Relaxed structures: C2/m TaSb2(001) on Fm-3m TaN(100)

6 cells of TaSb2(001) on 12 of TaN(100), with [010] along [01-5]; the film is strained by +4.1% and −1.6% in the plane and −0.9% along its normal. The learned potential PET-MAD placed the film on the substrate, for up to three pairs of terminations. DFT then relaxed up to 6 Å on each side of the interface, with the rest of the substrate held and the rest of the film rigid, and the same atoms of each slab alone.

The interface (72 N, 48 Sb and 96 Ta atoms), relaxed in r2SCAN+rVV10:
216
Lattice="6.2063 9.3095 0 -6.2063 9.3095 0 0 0 40.32" pbc="T T F"
N -0.277 3.003 7.176
N -3.381 6.106 7.176
N -0.277 6.106 7.176
N 2.826 6.106 7.176
N -3.381 9.209 7.176
N -0.277 9.209 7.176
N 2.826 9.209 7.176
N 5.929 9.209 7.176
N -3.381 12.312 7.176
N -0.277 12.312 7.176
N 2.826 12.312 7.176
N -0.277 15.415 7.176
Ta -1.831 4.551 7.537
Ta 1.272 4.551 7.537
Ta -4.934 7.654 7.537
Ta -1.831 7.654 7.537
Ta 1.272 7.654 7.537
Ta 4.376 7.654 7.537
Ta -4.934 10.757 7.537
Ta -1.831 10.757 7.537
Ta 1.272 10.757 7.537
Ta 4.376 10.757 7.537
Ta -1.831 13.86 7.537
Ta 1.272 13.86 7.537
Ta -0.238 3.025 9.462
Ta -3.341 6.128 9.462
Ta -0.238 6.128 9.462
Ta 2.865 6.128 9.462
Ta -3.341 9.231 9.462
Ta -0.238 9.231 9.462
Ta 2.865 9.231 9.462
Ta 5.969 9.231 9.462
Ta -3.341 12.334 9.462
Ta -0.238 12.334 9.462
Ta 2.865 12.334 9.462
Ta -0.238 15.437 9.462
N -1.789 4.579 9.714
N 1.314 4.58 9.714
N -4.892 7.683 9.714
N -1.789 7.683 9.714
N 1.314 7.683 9.714
N 4.418 7.683 9.714
N -4.892 10.786 9.714
N -1.789 10.786 9.714
N 1.314 10.786 9.714
N 4.418 10.786 9.714
N -1.789 13.889 9.714
N 1.314 13.889 9.714
N -0.301 3.011 11.717
N -3.404 6.114 11.717
N -0.301 6.114 11.717
N 2.802 6.114 11.717
N -3.404 9.217 11.717
N -0.301 9.217 11.717
N 2.802 9.217 11.717
N 5.905 9.217 11.717
N -3.404 12.32 11.717
N -0.301 12.32 11.717
N 2.802 12.32 11.717
N -0.301 15.423 11.717
Ta -1.844 4.565 11.928
Ta 1.259 4.565 11.928
Ta -4.947 7.668 11.928
Ta -1.844 7.668 11.928
Ta 1.259 7.668 11.928
Ta 4.362 7.668 11.928
Ta -4.947 10.771 11.928
Ta -1.844 10.771 11.928
Ta 1.259 10.771 11.928
Ta 4.362 10.771 11.928
Ta -1.844 13.874 11.928
Ta 1.259 13.874 11.928
Ta -0.041 0.166 13.888
Ta -0.033 3.29 13.902
Ta -3.123 6.38 13.917
Ta -0.033 6.373 13.896
Ta 3.077 6.389 13.894
Ta -3.1 9.48 13.893
Ta -0.034 9.49 13.928
Ta 3.076 9.475 13.909
Ta -3.135 12.59 13.911
Ta -0.037 12.593 13.901
Ta 3.075 12.578 13.9
Ta -0.018 15.678 13.91
N -1.598 4.821 14.206
N 1.522 4.828 14.168
N -4.67 7.924 14.167
N -1.576 7.925 14.199
N 1.505 7.925 14.211
N 4.623 7.914 14.205
N -4.684 11.018 14.166
N -1.586 11.036 14.215
N 1.518 11.025 14.168
N 4.62 11.03 14.19
N -1.584 14.134 14.212
N 1.522 14.124 14.226
N -0.102 6.235 16.147
N 5.994 9.395 16.092
N -0.035 3.254 16.197
N 3.078 6.328 16.152
N -3.153 9.416 16.225
N -0.053 9.464 16.194
N 3.052 12.429 16.157
N -3.246 12.566 16.197
N -0.131 12.558 16.182
N -0.011 15.653 16.221
N -3.177 6.379 16.279
N 2.967 9.454 16.251
Ta -1.676 4.683 16.446
Ta 1.52 4.878 16.415
Ta -1.514 7.834 16.414
Ta 1.447 7.784 16.444
Ta 4.514 7.862 16.442
Ta -4.81 8.007 16.364
Ta -4.858 10.895 16.355
Ta 4.611 10.95 16.433
Ta 1.386 11.039 16.382
Ta -1.692 11.027 16.475
Ta 1.531 14.005 16.451
Ta -1.616 14.106 16.471
N -4.64 7.855 18.443
Ta -6.104 9.429 18.431
Ta -3.022 9.577 18.389
N 1.522 10.961 18.448
Ta -0.121 3.23 18.456
N 1.469 4.737 18.5
Ta -3.178 6.272 18.53
Ta 2.995 6.321 18.474
Ta -0.109 6.565 18.463
Ta 3.2 9.351 18.48
N -4.696 11.04 18.49
Ta -3.064 12.442 18.473
Ta 0.037 12.588 18.496
Ta 3.075 12.749 18.474
Ta -0.241 15.619 18.467
N -1.489 4.9 18.629
N 4.668 7.905 18.649
N 1.487 8.047 18.596
N -1.583 8.054 18.562
N -1.359 10.94 18.639
N 4.562 11.011 18.614
N -1.662 14.03 18.702
N 1.422 14.222 18.676
Ta 0.062 9.515 19.337
Sb -5.324 9.24 21.199
Sb -0.19 7.275 21.256
Sb -3.386 11.911 21.251
Sb 3.36 13.109 21.251
Sb -1.061 15.515 21.34
Sb 1.732 10.477 21.438
Sb -3.347 7.017 21.518
Sb -0.203 2.773 21.567
Sb 2.205 5.727 21.559
Sb 0.393 13.145 21.643
Sb 3.967 8.877 21.7
Sb -1.292 10.168 21.795
Ta 1.586 3.639 23.598
Ta -1.575 8.124 23.644
Ta 5.715 9.909 23.625
Ta 2.472 14.382 23.587
Ta 3.686 6.793 23.704
Ta 0.441 11.322 23.788
Sb -0.84 5.355 24.178
Sb -3.901 10.067 24.244
Sb 0.258 16.314 24.238
Sb 1.259 8.486 24.258
Sb 3.312 11.614 24.267
Sb -1.843 13.179 24.254
Sb -0.04 2.491 25.799
Sb 2.008 5.572 25.787
Sb -3.169 7.073 25.792
Sb 4.098 8.717 25.826
Sb -1.128 10.161 25.844
Sb 0.963 13.333 25.837
Ta -2.419 4.275 26.37
Ta -0.351 7.378 26.37
Ta -5.522 8.93 26.37
Ta 1.718 10.482 26.37
Ta -3.454 12.033 26.37
Ta -1.385 15.136 26.37
Sb -0.646 5.313 28.337
Sb 1.422 8.416 28.337
Sb -3.749 9.967 28.337
Sb 3.491 11.519 28.337
Sb -1.681 13.071 28.337
Sb 0.388 16.174 28.337
Sb 1.524 3.625 28.835
Sb 3.593 6.729 28.835
Sb -1.579 8.28 28.835
Sb 5.662 9.832 28.835
Sb 0.49 11.383 28.835
Sb 2.558 14.486 28.835
Ta -1.874 6.209 30.823
Ta 0.194 9.312 30.823
Ta -4.978 10.864 30.823
Ta 2.263 12.415 30.823
Ta -2.909 13.967 30.823
Ta -0.84 17.07 30.823
Sb -1.066 3.348 31.255
Sb 1.003 6.452 31.255
Sb -4.169 8.003 31.255
Sb 3.072 9.555 31.255
Sb -2.1 11.106 31.255
Sb -0.031 14.21 31.255
Sb 1.667 3.505 33.207
Ta -0.71 5.375 33.161
Sb 3.735 6.608 33.207
Sb -1.437 8.159 33.207
Ta 1.358 8.478 33.161
Sb 5.804 9.711 33.207
Ta -3.813 10.029 33.161
Sb 0.632 11.263 33.207
Ta 3.427 11.581 33.161
Ta -1.745 13.133 33.161
Sb 2.701 14.366 33.207
Ta 0.324 16.236 33.161

The strained slab of C2/m TaSb2(001) alone (48 Sb and 24 Ta atoms), relaxed in r2SCAN+rVV10:
72
Lattice="6.2063 9.3095 0 -6.2063 9.3095 0 0 0 25.6" pbc="T T F"
Sb -2.763 4.245 6.728
Sb -0.693 7.347 6.728
Sb -5.867 8.9 6.727
Sb 1.376 10.452 6.728
Sb -3.797 12.001 6.728
Sb -1.727 15.106 6.728
Sb -0.369 2.321 7.444
Sb 1.701 5.423 7.444
Sb -3.472 6.976 7.444
Sb 3.768 8.527 7.446
Sb -1.402 10.078 7.444
Sb 0.665 13.182 7.446
Ta 1.5 3.302 9.38
Ta 3.569 6.406 9.38
Ta -1.603 7.957 9.38
Ta 5.637 9.509 9.38
Ta 0.466 11.06 9.38
Ta 2.534 14.164 9.38
Sb -0.845 5.113 9.88
Sb 1.223 8.216 9.881
Sb -3.948 9.768 9.88
Sb 3.292 11.319 9.881
Sb -1.88 12.871 9.88
Sb 0.189 15.974 9.881
Sb -0.091 2.155 11.52
Sb 1.977 5.258 11.52
Sb -3.195 6.809 11.52
Sb 4.046 8.361 11.52
Sb -1.126 9.912 11.52
Sb 0.943 13.016 11.52
Ta -2.439 3.967 12.043
Ta -0.371 7.071 12.043
Ta -5.542 8.622 12.043
Ta 1.698 10.174 12.043
Ta -3.474 11.725 12.043
Ta -1.405 14.828 12.043
Sb -0.666 5.005 14.009
Sb 1.402 8.108 14.009
Sb -3.769 9.66 14.009
Sb 3.471 11.211 14.009
Sb -1.701 12.763 14.009
Sb 0.368 15.866 14.009
Sb 1.504 3.318 14.508
Sb 3.573 6.421 14.508
Sb -1.599 7.972 14.508
Sb 5.642 9.524 14.508
Sb 0.47 11.075 14.508
Sb 2.538 14.179 14.508
Ta -1.894 5.901 16.496
Ta 0.174 9.004 16.496
Ta -4.998 10.556 16.496
Ta 2.243 12.107 16.496
Ta -2.929 13.659 16.496
Ta -0.86 16.762 16.496
Sb -1.086 3.041 16.928
Sb 0.983 6.144 16.928
Sb -4.189 7.695 16.928
Sb 3.052 9.247 16.928
Sb -2.12 10.798 16.928
Sb -0.051 13.902 16.928
Ta -0.73 5.067 18.834
Ta 1.338 8.17 18.834
Ta -3.833 9.722 18.834
Ta 3.407 11.273 18.834
Ta -1.765 12.825 18.834
Ta 0.304 15.928 18.834
Sb 1.646 3.197 18.88
Sb 3.715 6.3 18.88
Sb -1.457 7.852 18.88
Sb 5.784 9.403 18.88
Sb 0.612 10.955 18.88
Sb 2.681 14.058 18.88
